Relaxed structures: P42/mnm MnO2(110) on F-43m GaSb(110)

3 cells of MnO2(110) on 2 of GaSb(110), with [1-10] along [001]; the film is strained by +0.6% and −1.4% in the plane and +0.0% along its normal. The learned potential PET-MAD placed the film on the substrate, for up to three pairs of terminations. DFT then relaxed up to 6 Å on each side of the interface, with the rest of the substrate held and the rest of the film rigid, and the same atoms of each slab alone.

The interface (22 Ga, 42 Mn, 84 O and 22 Sb atoms), relaxed in r2SCAN+rVV10:
170
Lattice="0 6.1097 0 -8.6404 0 0 0 0 60.48" pbc="T T F"
Sb -6.486 1.736 7.911
Sb -2.166 1.736 7.911
Ga -4.328 0.458 8.691
Ga -0.007 0.458 8.691
Ga -6.476 3.026 10.249
Ga -2.155 3.026 10.249
Sb -8.637 4.568 10.376
Sb -4.317 4.568 10.376
Ga -8.637 0.015 12.519
Ga -4.317 0.015 12.519
Sb -6.477 1.552 12.484
Sb -2.157 1.552 12.484
Ga -6.48 3.055 14.665
Ga -2.16 3.055 14.665
Sb -4.32 4.582 14.665
Sb 0 4.582 14.665
Ga -4.32 0 16.825
Ga 0 0 16.825
Sb -6.48 1.527 16.825
Sb -2.16 1.527 16.825
Ga -6.48 3.055 18.985
Ga -2.16 3.055 18.985
Sb -4.32 4.582 18.985
Sb 0 4.582 18.985
Ga -4.32 0 21.145
Ga 0 0 21.145
Sb -6.48 1.527 21.145
Sb -2.16 1.527 21.145
Ga -6.48 3.055 23.306
Ga -2.16 3.055 23.306
Sb -4.32 4.582 23.306
Sb 0 4.582 23.306
Sb -2.163 1.478 25.419
Ga -4.367 0.008 25.468
Sb -6.492 1.57 25.49
Ga -8.609 6.107 25.47
Ga -2.172 3.122 27.488
Sb -4.36 4.548 27.577
Sb -8.634 4.57 27.603
Ga -6.499 2.992 27.767
Sb -2.197 1.593 29.569
Sb -6.465 1.298 29.799
Ga -4.184 6.029 29.771
Ga -0.134 6.095 29.791
O -3.616 4.94 31.185
O -0.607 4.945 31.185
O -6.441 4.923 31.296
O -4.989 3.045 32.341
O -2.079 3.069 32.341
O -4.976 0.668 32.423
O -2.087 0.68 32.427
O -7.887 3.038 32.356
O -7.896 0.673 32.451
Mn -6.425 1.862 32.489
Mn -3.539 1.884 32.542
Mn -7.839 4.902 32.483
Mn -5.027 4.899 32.482
Mn -2.105 4.939 32.461
Mn -0.664 1.884 32.652
O -6.433 4.888 33.721
O -3.522 4.895 33.675
O -0.699 4.896 33.679
O -6.433 1.896 34.424
O -3.547 1.896 34.463
O -0.673 1.899 34.451
O -7.875 0.017 35.59
O -4.988 0.017 35.585
O -2.112 0.019 35.599
Mn -7.851 1.884 35.644
Mn -4.992 1.885 35.615
O -7.876 3.749 35.617
O -2.112 3.748 35.63
O -4.987 3.75 35.612
Mn -6.431 4.936 35.616
Mn -3.548 4.936 35.603
Mn -0.676 4.935 35.613
Mn -2.13 1.885 35.657
O -6.432 1.885 36.832
O -3.552 1.885 36.832
O -0.672 1.885 36.832
O -6.432 4.939 37.501
O -3.552 4.939 37.501
O -0.672 4.939 37.501
O -7.872 0.688 38.715
O -4.992 0.688 38.715
O -2.112 0.688 38.715
Mn -6.432 1.884 38.715
Mn -3.552 1.884 38.715
Mn -0.672 1.884 38.715
O -7.872 3.081 38.715
O -4.992 3.081 38.715
O -2.112 3.081 38.715
Mn -7.872 4.939 38.715
Mn -4.992 4.939 38.715
Mn -2.112 4.939 38.715
O -6.432 4.939 39.929
O -3.552 4.939 39.929
O -0.672 4.939 39.929
O -6.432 1.884 40.599
O -3.552 1.884 40.599
O -0.672 1.884 40.599
O -7.872 0.026 41.813
O -4.992 0.026 41.813
O -2.112 0.026 41.813
Mn -7.872 1.885 41.813
Mn -4.992 1.885 41.813
Mn -2.112 1.885 41.813
O -7.872 3.742 41.813
O -4.992 3.742 41.813
O -2.112 3.742 41.813
Mn -6.432 4.939 41.813
Mn -3.552 4.939 41.813
Mn -0.672 4.939 41.813
O -6.432 1.885 43.027
O -3.552 1.885 43.027
O -0.672 1.885 43.027
O -6.432 4.939 43.696
O -3.552 4.939 43.696
O -0.672 4.939 43.696
O -7.872 0.688 44.911
O -4.992 0.688 44.911
O -2.112 0.688 44.911
Mn -6.432 1.884 44.911
Mn -3.552 1.884 44.911
Mn -0.672 1.884 44.911
O -7.872 3.081 44.911
O -4.992 3.081 44.911
O -2.112 3.081 44.911
Mn -7.872 4.939 44.911
Mn -4.992 4.939 44.911
Mn -2.112 4.939 44.911
O -6.432 4.939 46.125
O -3.552 4.939 46.125
O -0.672 4.939 46.125
O -6.432 1.884 46.794
O -3.552 1.884 46.794
O -0.672 1.884 46.794
O -7.873 0.034 48.017
O -4.993 0.034 48.017
O -2.113 0.034 48.017
Mn -7.872 1.883 47.953
Mn -4.992 1.883 47.953
Mn -2.112 1.883 47.953
O -7.873 3.734 48.014
O -4.993 3.734 48.014
O -2.113 3.734 48.014
Mn -6.433 4.939 48.074
Mn -3.553 4.939 48.074
Mn -0.673 4.939 48.074
O -6.432 1.885 49.196
O -3.552 1.885 49.196
O -0.672 1.885 49.196
O -6.432 4.936 49.943
O -3.552 4.936 49.943
O -0.672 4.936 49.943
Mn -6.433 1.883 50.985
Mn -3.553 1.883 50.985
Mn -0.672 1.883 50.985
O -7.872 0.747 51.284
O -4.992 0.747 51.284
O -2.111 0.747 51.284
O -7.873 3.018 51.29
O -4.993 3.018 51.29
O -2.113 3.018 51.29
Mn -7.874 4.938 51.318
Mn -4.994 4.938 51.318
Mn -2.114 4.938 51.318
O -6.434 4.941 52.39
O -3.554 4.941 52.39
O -0.674 4.941 52.39

The strained slab of P42/mnm MnO2(110) alone (42 Mn and 84 O atoms), relaxed in r2SCAN+rVV10:
126
Lattice="0 6.1097 0 -8.6404 0 0 0 0 34.56" pbc="T T F"
O -6.457 5.142 6.8
O -3.577 5.142 6.8
O -0.697 5.142 6.8
O -7.897 0.929 7.86
O -5.017 0.929 7.86
O -2.137 0.929 7.86
O -7.897 3.243 7.857
O -5.017 3.243 7.857
O -2.137 3.243 7.857
Mn -7.897 5.141 7.912
Mn -5.017 5.141 7.912
Mn -2.137 5.141 7.912
Mn -6.457 2.086 8.1
Mn -3.577 2.086 8.1
Mn -0.697 2.086 8.1
O -6.457 5.141 9.21
O -3.577 5.141 9.21
O -0.697 5.141 9.21
O -6.457 2.087 9.882
O -3.577 2.087 9.882
O -0.697 2.087 9.882
Mn -6.457 5.142 11.041
Mn -3.577 5.142 11.041
Mn -0.697 5.142 11.041
O -7.897 0.234 11.082
O -5.017 0.234 11.082
O -2.137 0.234 11.083
Mn -7.897 2.087 11.121
Mn -5.017 2.087 11.121
Mn -2.137 2.087 11.121
O -7.897 3.94 11.084
O -5.017 3.94 11.084
O -2.137 3.94 11.084
O -6.457 2.087 12.299
O -3.577 2.087 12.299
O -0.697 2.087 12.299
O -6.457 5.142 12.968
O -3.577 5.142 12.968
O -0.697 5.142 12.968
O -7.897 0.89 14.182
O -5.017 0.89 14.182
O -2.137 0.89 14.182
Mn -6.457 2.087 14.182
Mn -3.577 2.087 14.182
Mn -0.697 2.087 14.182
O -7.897 3.284 14.182
O -5.017 3.284 14.182
O -2.137 3.284 14.182
Mn -7.897 5.142 14.182
Mn -5.017 5.142 14.182
Mn -2.137 5.142 14.182
O -6.457 5.142 15.397
O -3.577 5.142 15.397
O -0.697 5.142 15.397
O -6.457 2.087 16.066
O -3.577 2.087 16.066
O -0.697 2.087 16.066
O -7.897 0.229 17.28
O -5.017 0.229 17.28
O -2.137 0.229 17.28
Mn -7.897 2.087 17.28
Mn -5.017 2.087 17.28
Mn -2.137 2.087 17.28
O -7.897 3.945 17.28
O -5.017 3.945 17.28
O -2.137 3.945 17.28
Mn -6.457 5.142 17.28
Mn -3.577 5.142 17.28
Mn -0.697 5.142 17.28
O -6.457 2.087 18.494
O -3.577 2.087 18.494
O -0.697 2.087 18.494
O -6.457 5.142 19.164
O -3.577 5.142 19.164
O -0.697 5.142 19.164
O -7.897 0.89 20.378
O -5.017 0.89 20.378
O -2.137 0.89 20.378
Mn -6.457 2.087 20.378
Mn -3.577 2.087 20.378
Mn -0.697 2.087 20.378
O -7.897 3.284 20.378
O -5.017 3.284 20.378
O -2.137 3.284 20.378
Mn -7.897 5.142 20.378
Mn -5.017 5.142 20.378
Mn -2.137 5.142 20.378
O -6.457 5.142 21.592
O -3.577 5.142 21.592
O -0.697 5.142 21.592
O -6.457 2.087 22.261
O -3.577 2.087 22.261
O -0.697 2.087 22.261
Mn -7.897 2.086 23.421
Mn -5.017 2.086 23.421
Mn -2.137 2.086 23.421
O -7.899 0.236 23.484
O -5.018 0.236 23.484
O -2.138 0.236 23.484
O -7.898 3.936 23.481
O -5.018 3.936 23.481
O -2.138 3.936 23.481
Mn -6.458 5.141 23.541
Mn -3.578 5.141 23.541
Mn -0.698 5.141 23.541
O -6.457 2.087 24.663
O -3.577 2.087 24.663
O -0.697 2.087 24.663
O -6.457 5.139 25.41
O -3.577 5.139 25.41
O -0.697 5.139 25.41
Mn -6.458 2.086 26.452
Mn -3.578 2.086 26.452
Mn -0.698 2.086 26.452
O -7.897 0.95 26.751
O -5.017 0.95 26.751
O -2.137 0.95 26.751
O -7.898 3.221 26.758
O -5.018 3.221 26.758
O -2.138 3.221 26.758
Mn -7.899 5.141 26.785
Mn -5.019 5.141 26.785
Mn -2.139 5.141 26.785
O -6.46 5.144 27.857
O -3.579 5.144 27.857
O -0.699 5.144 27.857
